Relaxed surfaces of As4O26Ni4MnTeRe2 (P-1)

Miller indices refer to the conventional cell with roughly a = 9.7 Å, b = 4.9 Å, c = 20.6 Å, alpha = 90.0°, beta = 90.0°, gamma = 120.0°. A slab's termination, or an adsorbate's site, needn't be the most stable one. Unless it was free, the lattice is the bulk crystal's, which may come from another functional.

A (001) slab (8 As, 2 Mn, 8 Ni, 52 O, 4 Re and 2 Te atoms, net moment 2 μB), relaxed in r2SCAN+rVV10+U:
76
Lattice="4.8515 0 0 -0.0029 8.4232 0 0 0 34.9004" pbc="T T F"
O 2.438 1.392 7.275
O 4.839 5.644 7.317
Re 2.438 1.399 8.967
Re 4.834 5.625 9.009
O 1.561 0.025 9.579
O 4.067 1.339 9.574
O 1.675 2.84 9.568
O 3.952 4.245 9.59
O 1.61 5.528 9.611
O 4.096 7.078 9.624
Ni 0.022 0.031 10.877
Ni 2.404 4.179 10.89
O 3.09 0.086 12.017
O 3.311 2.675 12.037
O 0.663 4.147 12.039
O 3.31 5.689 11.999
O 0.844 6.898 12.012
O 0.896 1.544 12.061
As 2.424 1.477 13.068
As 4.849 2.817 13.051
Mn 0 5.538 13.068
Te 2.427 7.01 13.055
O 3.97 1.521 14.045
O 1.73 0.08 14.088
O 1.546 2.7 14.07
O 4.16 4.14 14.069
O 1.565 5.668 14.113
O 4.022 6.938 14.093
Ni 4.834 0.03 15.288
Ni 2.441 4.183 15.266
O 3.308 5.74 16.446
O 0.882 6.9 16.448
O 3.086 0.003 16.453
O 0.876 1.533 16.461
O 3.306 2.674 16.459
O 0.665 4.207 16.455
As 0.001 5.612 17.439
As 2.426 7.018 17.443
As 2.423 1.406 17.457
As 4.848 2.811 17.462
O 4.184 4.216 18.445
O 1.543 5.749 18.442
O 3.973 6.89 18.439
O 1.763 8.42 18.448
O 3.967 1.523 18.453
O 1.54 2.683 18.454
Ni 2.407 4.241 19.635
Ni 0.015 8.393 19.613
O 0.827 1.485 20.807
O 3.284 2.755 20.787
O 0.689 4.284 20.831
O 3.303 5.723 20.83
O 3.119 8.343 20.812
O 0.879 6.902 20.855
Te 2.422 1.414 21.845
Mn 4.849 2.885 21.832
As 0 5.607 21.85
As 2.424 6.946 21.833
O 3.952 6.879 22.839
O 4.005 1.525 22.889
O 1.538 2.735 22.901
O 4.185 4.276 22.861
O 1.537 5.748 22.864
O 1.759 8.337 22.883
Ni 2.445 4.244 24.01
Ni 4.827 8.393 24.024
O 0.753 1.346 25.277
O 3.238 2.895 25.289
O 0.897 4.178 25.31
O 3.174 5.583 25.333
O 0.781 7.085 25.326
O 3.287 8.398 25.322
Re 0.015 2.798 25.891
Re 2.411 7.024 25.934
O 0.01 2.779 27.584
O 2.411 7.031 27.626

A (001) slab (16 As, 4 Mn, 16 Ni, 104 O, 8 Re and 4 Te atoms, net moment 4 μB), relaxed in r2SCAN+rVV10+U with the first 88 atoms held:
152
Lattice="4.8515 0 0 -0.0029 8.4232 0 0 0 55.4354" pbc="T T F"
O 3.086 0.003 16.453
O 0.876 1.533 16.461
O 3.306 2.674 16.459
O 0.665 4.207 16.455
As 0.001 5.612 17.439
As 2.426 7.018 17.443
As 2.423 1.406 17.457
As 4.848 2.811 17.462
O 4.184 4.216 18.445
O 1.543 5.749 18.442
O 3.973 6.89 18.439
O 1.763 8.42 18.447
O 3.967 1.523 18.453
O 1.54 2.683 18.454
Ni 2.407 4.24 19.634
Ni 0.015 8.393 19.612
O 0.826 1.485 20.806
O 3.283 2.755 20.787
O 0.689 4.283 20.831
O 3.302 5.723 20.829
O 3.118 8.343 20.811
O 0.879 6.902 20.854
Te 2.422 1.413 21.844
Mn 4.848 2.885 21.832
As -0.001 5.607 21.848
As 2.424 6.946 21.833
O 3.953 6.879 22.838
O 4.004 1.525 22.888
O 1.538 2.732 22.901
O 4.185 4.276 22.86
O 1.536 5.748 22.863
O 1.759 8.338 22.883
Ni 2.442 4.242 24.003
Ni 4.828 8.394 24.022
O 0.737 1.349 25.284
O 3.245 2.904 25.284
O 0.899 4.168 25.304
O 3.161 5.583 25.321
O 0.789 7.094 25.325
O 3.29 8.383 25.316
Re 0.011 2.803 25.902
Re 2.412 7.02 25.94
O 0 2.797 27.603
O 2.419 7.019 27.64
O 2.426 1.393 27.795
O 4.845 5.614 27.833
Re 2.433 1.392 29.496
Re 4.834 5.609 29.534
O 1.555 0.029 30.12
O 4.056 1.318 30.111
O 1.684 2.829 30.114
O 3.946 4.244 30.132
O 1.6 5.508 30.152
O 4.108 7.063 30.152
Ni 0.017 0.018 31.413
Ni 2.402 4.17 31.433
O 3.307 5.68 32.534
O 0.841 6.887 32.547
O 3.086 0.074 32.553
O 0.892 1.533 32.597
O 3.309 2.664 32.573
O 0.66 4.136 32.575
As 2.421 1.466 33.603
As 4.845 2.805 33.587
Mn 4.848 5.527 33.603
Te 2.423 6.999 33.591
O 1.727 0.069 34.624
O 3.966 1.51 34.581
O 1.543 2.689 34.606
O 4.156 4.129 34.605
O 1.562 5.657 34.649
O 4.019 6.927 34.629
Ni 4.83 0.019 35.823
Ni 2.438 4.171 35.801
O 0.872 1.522 36.997
O 3.302 2.662 36.994
O 0.661 4.196 36.99
O 3.305 5.729 36.981
O 0.878 6.889 36.983
O 3.079 8.415 36.988
As 2.419 1.394 37.992
As 4.844 2.8 37.997
As 4.848 5.6 37.974
As 2.422 7.006 37.979
O 4.18 4.205 38.98
O 1.539 5.738 38.977
O 3.969 6.879 38.974
O 1.759 8.409 38.983
O 2.438 1.392 7.275
O 4.839 5.644 7.317
Re 2.438 1.399 8.967
Re 4.834 5.625 9.009
O 1.561 0.025 9.579
O 4.067 1.339 9.574
O 1.675 2.84 9.568
O 3.952 4.245 9.59
O 1.61 5.528 9.611
O 4.096 7.078 9.624
Ni 0.022 0.031 10.877
Ni 2.404 4.179 10.89
O 3.09 0.086 12.017
O 3.311 2.675 12.037
O 0.663 4.147 12.039
O 3.31 5.689 11.999
O 0.844 6.898 12.012
O 0.896 1.544 12.061
As 2.424 1.477 13.068
As 4.849 2.817 13.051
Mn 0 5.538 13.068
Te 2.427 7.01 13.055
O 3.97 1.521 14.045
O 1.73 0.08 14.088
O 1.546 2.7 14.07
O 4.16 4.14 14.069
O 1.565 5.668 14.113
O 4.022 6.938 14.093
Ni 4.834 0.03 15.288
Ni 2.441 4.183 15.266
O 3.308 5.74 16.446
O 0.882 6.9 16.448
O 3.963 1.512 38.988
O 1.536 2.672 38.989
Ni 0.011 8.382 40.148
Ni 2.404 4.229 40.17
O 0.823 1.474 41.342
O 3.28 2.743 41.322
O 3.115 8.332 41.347
O 0.685 4.272 41.366
O 3.299 5.712 41.365
O 0.875 6.891 41.39
Te 2.418 1.402 42.381
Mn 4.845 2.874 42.367
As 4.848 5.595 42.385
As 2.421 6.935 42.368
O 4.001 1.514 43.424
O 1.535 2.723 43.436
O 4.181 4.265 43.397
O 1.534 5.737 43.399
O 3.948 6.868 43.374
O 1.755 8.326 43.418
Ni 2.441 4.233 44.545
Ni 4.823 8.381 44.559
O 0.749 1.334 45.812
O 3.235 2.884 45.824
O 0.893 4.167 45.845
O 3.17 5.572 45.868
O 0.778 7.073 45.861
O 3.283 8.387 45.857
Re 0.011 2.787 46.426
Re 2.407 7.013 46.469
O 0.006 2.768 48.119
O 2.407 7.019 48.161
